Relaxed structures: P-6m2 WC(10-11) on P63/mcm Zr5Si3(10-10)

8 cells of WC(10-11) on 2 of Zr5Si3(10-10), with [11-2-3] along [1-210]; the film is strained by +2.4% and −1.7% in the plane and −0.1% along its normal. The learned potential PET-MAD placed the film on the substrate, for up to three pairs of terminations. DFT then relaxed up to 6 Å on each side of the interface, with the rest of the substrate held and the rest of the film rigid, and the same atoms of each slab alone.

The interface (56 C, 24 Si, 56 W and 40 Zr atoms), relaxed in r2SCAN+rVV10:
176
Lattice="0 7.9853 0 -11.1038 0 0 0 0 40.32" pbc="T T F"
Si -9.716 2.424 7.35
Si -4.164 2.424 7.35
Si -6.94 5.566 7.355
Si -1.388 5.566 7.355
Zr -11.1 0.004 7.708
Zr -8.335 0.005 7.712
Zr -5.548 0.004 7.708
Zr -2.783 0.005 7.712
Zr -6.94 2.988 8.193
Zr -1.388 2.988 8.193
Zr -9.721 5.007 8.187
Zr -4.17 5.007 8.187
Si -6.94 0.918 9.966
Si -1.388 0.918 9.966
Zr -9.717 1.976 10.026
Zr -4.165 1.976 10.026
Zr -6.942 6.011 10.027
Zr -1.39 6.011 10.027
Si -9.717 7.067 9.966
Si -4.166 7.067 9.966
Zr -6.944 2.982 11.741
Zr -1.391 2.982 11.741
Zr -9.717 5.004 11.741
Zr -4.165 5.004 11.741
Zr -8.328 0 12.291
Zr -5.552 0 12.291
Zr -2.776 0 12.291
Zr 0 0 12.291
Si -9.716 2.439 12.676
Si -4.164 2.439 12.676
Si -6.94 5.546 12.676
Si -1.388 5.546 12.676
Si -6.94 1.554 14.21
Si -1.388 1.554 14.21
Si -9.716 6.432 14.21
Si -4.164 6.432 14.21
Zr -8.328 3.993 14.596
Zr -5.552 3.993 14.596
Zr -2.776 3.993 14.596
Zr 0 3.993 14.596
Zr -9.715 1.005 15.086
Zr -1.353 6.971 15.134
Zr -4.147 1.006 15.194
Zr -6.959 6.984 15.181
Zr -6.917 2.011 16.822
Zr -4.227 5.982 16.828
Zr -1.499 2.036 16.886
Si -9.7 3.051 16.853
Si -1.356 4.884 16.871
Zr -9.739 5.878 16.928
Si -4.176 3.123 16.981
Si -6.992 4.89 16.978
Zr -9.628 0.74 18.363
Zr -1.522 7.295 18.452
Zr -4.487 1.14 19.01
Zr -7.314 6.801 19.104
Zr -8.376 3.798 19.235
Zr -11.044 3.025 19.298
Zr -5.478 4.097 19.334
Zr -2.452 4.559 19.315
Si -7.083 1.488 19.374
Si -4.297 6.539 19.358
Si -10.226 6.251 19.719
Si -2.046 1.541 19.877
W -0.252 0.385 21.371
W -8.642 1.362 21.375
W -2.994 7.329 21.398
W -5.897 2.318 21.487
W -3.148 3.277 21.502
W -0.259 4.423 21.528
W -8.56 5.376 21.528
W -5.763 6.367 21.471
C -4.954 0.378 21.724
C -10.618 2.392 21.676
C -7.86 3.375 21.702
C -5.073 4.317 21.709
C -2.277 5.301 21.717
C -7.737 7.349 21.685
C -2.218 1.336 21.826
C -10.51 6.368 21.755
W -6.577 0.318 23.285
W -3.812 1.302 23.314
W -1.033 2.325 23.302
W -9.388 3.32 23.291
W -6.606 4.307 23.298
W -3.826 5.297 23.287
W -1.052 6.324 23.285
W -9.35 7.334 23.288
C -0.231 0.325 23.589
C -8.573 1.33 23.588
C -5.801 2.311 23.646
C -5.794 6.305 23.634
C -3.016 7.285 23.606
C -3.023 3.309 23.654
C -0.251 4.322 23.654
C -8.563 5.316 23.66
W -1.814 0.284 25.184
W -10.144 1.287 25.178
W -7.373 2.28 25.183
W -4.595 3.276 25.194
W -1.82 4.281 25.194
W -10.147 5.284 25.192
W -7.368 6.276 25.196
W -4.593 7.264 25.187
C -6.566 0.279 25.494
C -3.79 1.27 25.5
C -1.016 2.274 25.496
C -9.347 3.277 25.494
C -6.571 4.268 25.5
C -3.793 5.266 25.495
C -1.016 6.27 25.492
C -9.342 7.271 25.493
W -8.145 0.247 27.062
W -5.369 1.245 27.062
W -2.593 2.244 27.062
W -10.921 3.242 27.062
W -8.145 4.24 27.062
W -5.369 5.238 27.062
W -2.593 6.236 27.062
W -10.921 7.234 27.062
C -1.791 0.241 27.379
C -10.118 1.239 27.379
C -7.343 2.237 27.379
C -4.566 3.236 27.379
C -1.791 4.234 27.379
C -10.118 5.232 27.379
C -7.343 6.23 27.379
C -4.566 7.228 27.379
W -3.37 0.212 28.95
W -0.594 1.211 28.95
W -8.922 2.209 28.95
W -6.146 3.207 28.95
W -3.37 4.205 28.95
W -0.594 5.203 28.95
W -8.922 6.201 28.95
W -6.146 7.199 28.95
C -8.118 0.203 29.258
C -5.342 1.201 29.258
C -2.566 2.199 29.258
C -10.894 3.197 29.258
C -8.118 4.196 29.258
C -5.342 5.194 29.258
C -2.566 6.192 29.258
C -10.894 7.19 29.258
W -9.699 0.175 30.852
W -6.923 1.174 30.852
W -4.147 2.172 30.852
W -1.371 3.17 30.852
W -9.699 4.168 30.852
W -6.923 5.166 30.852
W -4.147 6.165 30.852
W -1.371 7.163 30.852
C -3.352 0.176 31.146
C -0.576 1.174 31.146
C -8.904 2.172 31.146
C -6.128 3.17 31.146
C -3.352 4.168 31.146
C -0.576 5.166 31.146
C -8.904 6.165 31.146
C -6.128 7.163 31.146
W -4.944 0.181 32.703
W -2.168 1.18 32.703
W -10.496 2.178 32.703
W -7.72 3.176 32.703
W -4.944 4.174 32.703
W -2.168 5.172 32.703
W -10.496 6.171 32.703
W -7.72 7.169 32.703
C -9.666 0.104 32.989
C -6.891 1.102 32.989
C -4.115 2.1 32.989
C -1.339 3.098 32.989
C -9.666 4.097 32.989
C -6.891 5.095 32.989
C -4.115 6.093 32.989
C -1.339 7.091 32.989

The strained slab of P-6m2 WC(10-11) alone (56 C and 56 W atoms), relaxed in r2SCAN+rVV10:
112
Lattice="0 7.9853 0 -11.1038 0 0 0 0 25.6" pbc="T T F"
W -0.224 0.422 7.064
W -8.552 1.42 7.064
W -5.776 2.418 7.064
W -3 3.417 7.064
W -0.224 4.415 7.064
W -8.552 5.413 7.064
W -5.776 6.411 7.064
W -3 7.409 7.064
C -4.968 0.4 7.28
C -2.192 1.398 7.28
C -10.52 2.396 7.28
C -7.744 3.394 7.28
C -4.968 4.392 7.28
C -2.192 5.391 7.28
C -10.52 6.389 7.28
C -7.744 7.387 7.28
W -6.548 0.368 8.858
W -3.772 1.367 8.858
W -0.997 2.365 8.858
W -9.324 3.363 8.858
W -6.548 4.361 8.858
W -3.772 5.359 8.858
W -0.997 6.357 8.858
W -9.324 7.355 8.858
C -0.195 0.366 9.15
C -8.523 1.364 9.15
C -5.747 2.363 9.15
C -2.971 3.361 9.15
C -0.195 4.359 9.15
C -8.523 5.357 9.15
C -5.747 6.355 9.15
C -2.971 7.353 9.15
W -1.776 0.334 10.736
W -10.104 1.332 10.736
W -7.328 2.33 10.736
W -4.553 3.328 10.736
W -1.776 4.326 10.736
W -10.104 5.324 10.736
W -7.328 6.322 10.736
W -4.553 7.321 10.736
C -6.526 0.324 11.048
C -3.75 1.323 11.048
C -0.974 2.321 11.048
C -9.302 3.319 11.048
C -6.526 4.317 11.048
C -3.75 5.315 11.048
C -0.974 6.313 11.048
C -9.302 7.312 11.048
W -8.105 0.296 12.612
W -5.329 1.294 12.612
W -2.553 2.292 12.612
W -10.881 3.29 12.612
W -8.105 4.288 12.612
W -5.329 5.287 12.612
W -2.553 6.285 12.612
W -10.881 7.283 12.612
C -1.751 0.29 12.929
C -10.079 1.288 12.929
C -7.303 2.286 12.929
C -4.527 3.284 12.929
C -1.751 4.282 12.929
C -10.079 5.281 12.929
C -7.303 6.279 12.929
C -4.527 7.277 12.929
W -3.33 0.261 14.5
W -0.554 1.259 14.5
W -8.882 2.257 14.5
W -6.106 3.255 14.5
W -3.33 4.254 14.5
W -0.554 5.252 14.5
W -8.882 6.25 14.5
W -6.106 7.248 14.5
C -8.078 0.251 14.808
C -5.302 1.25 14.808
C -2.526 2.248 14.808
C -10.854 3.246 14.808
C -8.078 4.244 14.808
C -5.302 5.242 14.808
C -2.526 6.24 14.808
C -10.854 7.239 14.808
W -9.659 0.224 16.403
W -6.883 1.222 16.403
W -4.107 2.22 16.403
W -1.332 3.219 16.403
W -9.659 4.217 16.403
W -6.883 5.215 16.403
W -4.107 6.213 16.403
W -1.332 7.211 16.403
C -3.312 0.224 16.696
C -0.536 1.222 16.696
C -8.864 2.221 16.696
C -6.088 3.219 16.696
C -3.312 4.217 16.696
C -0.536 5.215 16.696
C -8.864 6.213 16.696
C -6.088 7.211 16.696
W -4.904 0.23 18.253
W -2.128 1.228 18.253
W -10.456 2.226 18.253
W -7.68 3.225 18.253
W -4.904 4.223 18.253
W -2.128 5.221 18.253
W -10.456 6.219 18.253
W -7.68 7.217 18.253
C -9.627 0.153 18.539
C -6.851 1.151 18.539
C -4.075 2.149 18.539
C -1.299 3.147 18.539
C -9.627 4.145 18.539
C -6.851 5.143 18.539
C -4.075 6.141 18.539
C -1.299 7.14 18.539

The interface (56 C, 24 Si, 56 W and 40 Zr atoms), relaxed in r2SCAN+rVV10:
176
Lattice="0 7.9853 0 -11.1038 0 0 0 0 38.4" pbc="T T F"
Si -6.938 0.907 6.509
Si -1.386 0.907 6.509
Zr -9.718 1.825 6.511
Zr -4.166 1.825 6.511
Zr -6.945 6.162 6.51
Zr -1.393 6.162 6.51
Si -9.721 7.08 6.507
Si -4.169 7.08 6.507
Zr -6.94 2.984 8.165
Zr -1.388 2.984 8.165
Zr -9.716 5.001 8.165
Zr -4.164 5.001 8.165
Zr -8.328 0.001 8.78
Zr -5.551 0 8.783
Zr -2.776 0.001 8.78
Zr 0.001 0 8.783
Si -9.715 2.439 9.104
Si -4.163 2.439 9.104
Si -6.94 5.546 9.104
Si -1.388 5.546 9.104
Si -6.939 1.565 10.661
Si -1.387 1.565 10.661
Si -9.714 6.419 10.66
Si -4.162 6.419 10.66
Zr -8.328 3.994 11.034
Zr -5.551 3.993 11.034
Zr -2.776 3.994 11.034
Zr 0.001 3.993 11.034
Zr -9.716 1.014 11.588
Zr -4.164 1.014 11.588
Zr -6.94 6.972 11.588
Zr -1.388 6.972 11.588
Zr -6.94 2.027 13.343
Zr -1.388 2.027 13.343
Si -9.716 3.107 13.343
Si -4.164 3.107 13.343
Si -6.94 4.878 13.343
Si -1.388 4.878 13.343
Zr -9.716 5.958 13.343
Zr -4.164 5.958 13.343
Zr -9.69 0.975 15.024
Zr -6.899 7.022 15.046
Zr -1.372 6.934 15.115
Zr -4.135 1.088 15.165
Zr -8.336 3.998 15.599
Zr -0.027 3.967 15.614
Zr -2.793 3.963 15.703
Zr -5.553 4.073 15.688
Si -1.239 1.505 16.002
Si -6.949 1.558 16.015
Si -9.628 6.463 15.98
Si -4.194 6.507 16.041
Si -9.851 2.197 17.471
Si -1.448 5.411 17.599
Si -6.838 5.766 17.564
Zr -2.692 0.16 17.884
Si -4.323 2.703 17.899
Zr -5.51 0.226 18.147
Zr -11.004 7.601 18.123
Zr -8.264 7.973 18.136
Zr -7.325 3.203 18.223
Zr -9.888 4.784 18.154
Zr -1.393 2.763 18.543
Zr -4.189 5.359 18.615
W -9.192 1.732 20.287
W -6.359 6.622 20.34
W -6.169 2.597 20.425
W -0.803 4.777 20.369
W -9.031 5.756 20.411
W -0.756 0.678 20.476
W -3.499 3.588 20.486
C -8.287 3.682 20.502
W -3.523 7.632 20.45
C -5.477 0.593 20.602
C -2.656 1.638 20.553
C -0.031 2.742 20.607
C -5.465 4.637 20.624
C -11.02 6.727 20.575
C -8.307 7.763 20.555
C -2.792 5.625 20.657
W -7.095 0.634 22.184
W -4.299 1.61 22.235
W -1.523 2.662 22.227
W -9.878 3.672 22.161
W -7.075 4.621 22.184
W -4.322 5.612 22.228
W -1.544 6.642 22.234
W -9.849 7.667 22.21
C -9.061 1.663 22.49
C -6.293 2.611 22.546
C -0.729 4.655 22.539
C -9.061 5.647 22.537
C -6.288 6.618 22.527
C -0.735 0.65 22.582
C -3.51 3.617 22.595
C -3.51 7.613 22.578
W -2.307 0.615 24.12
W -10.628 1.623 24.104
W -7.868 2.611 24.087
W -5.091 3.596 24.113
W -2.307 4.607 24.116
W -10.636 5.608 24.101
W -7.863 6.598 24.095
W -5.096 7.592 24.107
C -7.069 0.604 24.402
C -4.287 1.594 24.422
C -1.502 2.604 24.422
C -9.834 3.608 24.394
C -7.062 4.594 24.399
C -4.292 5.589 24.42
C -1.506 6.597 24.424
C -9.831 7.6 24.413
W -8.638 0.577 25.978
W -5.862 1.575 25.978
W -3.086 2.573 25.978
W -0.31 3.571 25.978
W -8.638 4.569 25.978
W -5.862 5.567 25.978
W -3.086 6.566 25.978
W -0.31 7.564 25.978
C -2.284 0.57 26.296
C -10.612 1.569 26.296
C -7.836 2.567 26.296
C -5.06 3.565 26.296
C -2.284 4.563 26.296
C -10.612 5.561 26.296
C -7.836 6.559 26.296
C -5.06 7.558 26.296
W -3.863 0.542 27.866
W -1.087 1.54 27.866
W -9.415 2.538 27.866
W -6.639 3.536 27.866
W -3.863 4.534 27.866
W -1.087 5.532 27.866
W -9.415 6.531 27.866
W -6.639 7.529 27.866
C -8.611 0.532 28.175
C -5.835 1.53 28.175
C -3.059 2.528 28.175
C -0.283 3.527 28.175
C -8.611 4.525 28.175
C -5.835 5.523 28.175
C -3.059 6.521 28.175
C -0.283 7.519 28.175
W -10.192 0.505 29.769
W -7.417 1.503 29.769
W -4.641 2.501 29.769
W -1.865 3.499 29.769
W -10.192 4.497 29.769
W -7.417 5.496 29.769
W -4.641 6.494 29.769
W -1.865 7.492 29.769
C -3.845 0.505 30.063
C -1.069 1.503 30.063
C -9.397 2.501 30.063
C -6.621 3.499 30.063
C -3.845 4.498 30.063
C -1.069 5.496 30.063
C -9.397 6.494 30.063
C -6.621 7.492 30.063
W -5.437 0.511 31.62
W -2.661 1.509 31.62
W -10.989 2.507 31.62
W -8.213 3.505 31.62
W -5.437 4.503 31.62
W -2.661 5.502 31.62
W -10.989 6.5 31.62
W -8.213 7.498 31.62
C -10.16 0.433 31.906
C -7.384 1.431 31.906
C -4.608 2.429 31.906
C -1.832 3.428 31.906
C -10.16 4.426 31.906
C -7.384 5.424 31.906
C -4.608 6.422 31.906
C -1.832 7.42 31.906

The interface (56 C, 24 Si, 56 W and 40 Zr atoms), relaxed in r2SCAN+rVV10:
176
Lattice="0 7.9853 0 -11.1038 0 0 0 0 38.4" pbc="T T F"
Zr -6.942 2.934 6.517
Zr -1.39 2.934 6.517
Zr -9.718 5.057 6.516
Zr -4.166 5.057 6.516
Zr -11.101 0.003 6.948
Zr -8.33 0.003 6.946
Zr -5.549 0.003 6.948
Zr -2.778 0.003 6.946
Si -9.713 2.45 7.227
Si -4.161 2.45 7.227
Si -6.938 5.539 7.223
Si -1.386 5.539 7.223
Si -6.939 1.529 8.873
Si -1.387 1.529 8.873
Si -9.714 6.458 8.872
Si -4.162 6.458 8.872
Zr -8.328 3.995 9.209
Zr -5.552 3.994 9.211
Zr -2.776 3.995 9.209
Zr 0 3.994 9.211
Zr -9.717 1.022 9.79
Zr -4.165 1.022 9.79
Zr -6.941 6.963 9.789
Zr -1.39 6.963 9.789
Zr -6.94 2.027 11.533
Zr -1.388 2.027 11.533
Si -9.716 3.107 11.533
Si -4.164 3.107 11.533
Si -6.94 4.878 11.533
Si -1.388 4.878 11.533
Zr -9.716 5.958 11.533
Zr -4.164 5.958 11.533
Zr -9.716 1.014 13.288
Zr -4.164 1.014 13.288
Zr -6.94 6.972 13.288
Zr -1.388 6.972 13.288
Zr -8.333 3.994 13.817
Zr -5.533 3.992 13.81
Zr -2.76 4.002 13.831
Zr -0.011 3.986 13.844
Si -6.925 1.569 14.194
Si -9.742 6.436 14.223
Si -4.162 6.43 14.244
Si -1.404 1.539 14.293
Si -6.884 5.593 15.648
Si -9.771 2.401 15.717
Si -4.09 2.439 15.693
Si -1.388 5.493 15.835
Zr -8.33 0.027 16.073
Zr -5.523 0.052 16.114
Zr -2.793 7.929 16.344
Zr -0.03 7.936 16.289
Zr -6.985 3.058 16.613
Zr -9.606 4.951 16.647
Zr -4.151 5.101 16.74
Zr -1.391 2.865 16.848
Si -6.935 0.946 18.265
Zr -4.507 2.644 18.346
Zr -7.027 6.054 18.268
Si -9.54 7.053 18.341
Zr -9.657 1.928 18.408
Zr -0.784 5.381 18.607
Si -4.52 7.311 18.64
Si -1.498 0.691 18.679
W -8.281 4.282 20.285
W -5.362 5.301 20.338
W -2.697 6.378 20.337
W -8.225 0.276 20.363
W -5.538 1.319 20.399
W -2.593 2.441 20.357
W -11.012 3.364 20.411
W -10.978 7.401 20.377
C -1.843 0.407 20.613
C -10.175 1.367 20.637
C -4.633 3.311 20.614
C -1.841 4.405 20.616
C -10.247 5.315 20.613
C -7.369 6.256 20.604
C -4.645 7.362 20.637
C -7.482 2.35 20.701
W -3.443 0.346 22.184
W -0.665 1.332 22.209
W -8.99 2.301 22.205
W -6.226 3.296 22.191
W -3.429 4.323 22.184
W -0.675 5.33 22.189
W -8.993 6.276 22.166
W -6.213 7.269 22.19
C -8.193 0.275 22.527
C -2.649 2.326 22.52
C -10.974 3.321 22.542
C -8.193 4.295 22.496
C -5.411 5.288 22.513
C -2.64 6.328 22.501
C -10.962 7.311 22.522
C -5.417 1.304 22.555
W -9.767 0.27 24.086
W -6.994 1.268 24.086
W -4.22 2.281 24.087
W -1.444 3.282 24.088
W -9.768 4.271 24.085
W -6.996 5.263 24.079
W -4.219 6.272 24.076
W -1.442 7.274 24.084
C -3.417 0.274 24.385
C -0.638 1.273 24.398
C -8.966 2.266 24.394
C -6.194 3.264 24.39
C -3.415 4.272 24.387
C -0.642 5.27 24.392
C -8.964 6.254 24.384
C -6.19 7.248 24.39
W -4.994 0.242 25.956
W -2.218 1.241 25.956
W -10.546 2.239 25.956
W -7.77 3.237 25.956
W -4.994 4.235 25.956
W -2.218 5.233 25.956
W -10.546 6.231 25.956
W -7.77 7.229 25.956
C -9.743 0.236 26.274
C -6.967 1.235 26.274
C -4.191 2.233 26.274
C -1.415 3.231 26.274
C -9.743 4.229 26.274
C -6.967 5.227 26.274
C -4.191 6.225 26.274
C -1.415 7.223 26.274
W -0.219 0.207 27.845
W -8.547 1.206 27.845
W -5.771 2.204 27.845
W -2.995 3.202 27.845
W -0.219 4.2 27.845
W -8.547 5.198 27.845
W -5.771 6.196 27.845
W -2.995 7.195 27.845
C -4.967 0.198 28.153
C -2.191 1.196 28.153
C -10.519 2.194 28.153
C -7.743 3.192 28.153
C -4.967 4.191 28.153
C -2.191 5.189 28.153
C -10.519 6.187 28.153
C -7.743 7.185 28.153
W -6.548 0.171 29.747
W -3.772 1.169 29.747
W -0.996 2.167 29.747
W -9.324 3.165 29.747
W -6.548 4.163 29.747
W -3.772 5.162 29.747
W -0.996 6.16 29.747
W -9.324 7.158 29.747
C -0.2 0.171 30.041
C -8.528 1.169 30.041
C -5.752 2.167 30.041
C -2.976 3.165 30.041
C -0.2 4.163 30.041
C -8.528 5.162 30.041
C -5.752 6.16 30.041
C -2.976 7.158 30.041
W -1.793 0.177 31.598
W -10.12 1.175 31.598
W -7.345 2.173 31.598
W -4.569 3.171 31.598
W -1.793 4.169 31.598
W -10.12 5.168 31.598
W -7.345 6.166 31.598
W -4.569 7.164 31.598
C -6.515 0.099 31.884
C -3.739 1.097 31.884
C -0.963 2.095 31.884
C -9.291 3.094 31.884
C -6.515 4.092 31.884
C -3.739 5.09 31.884
C -0.963 6.088 31.884
C -9.291 7.086 31.884
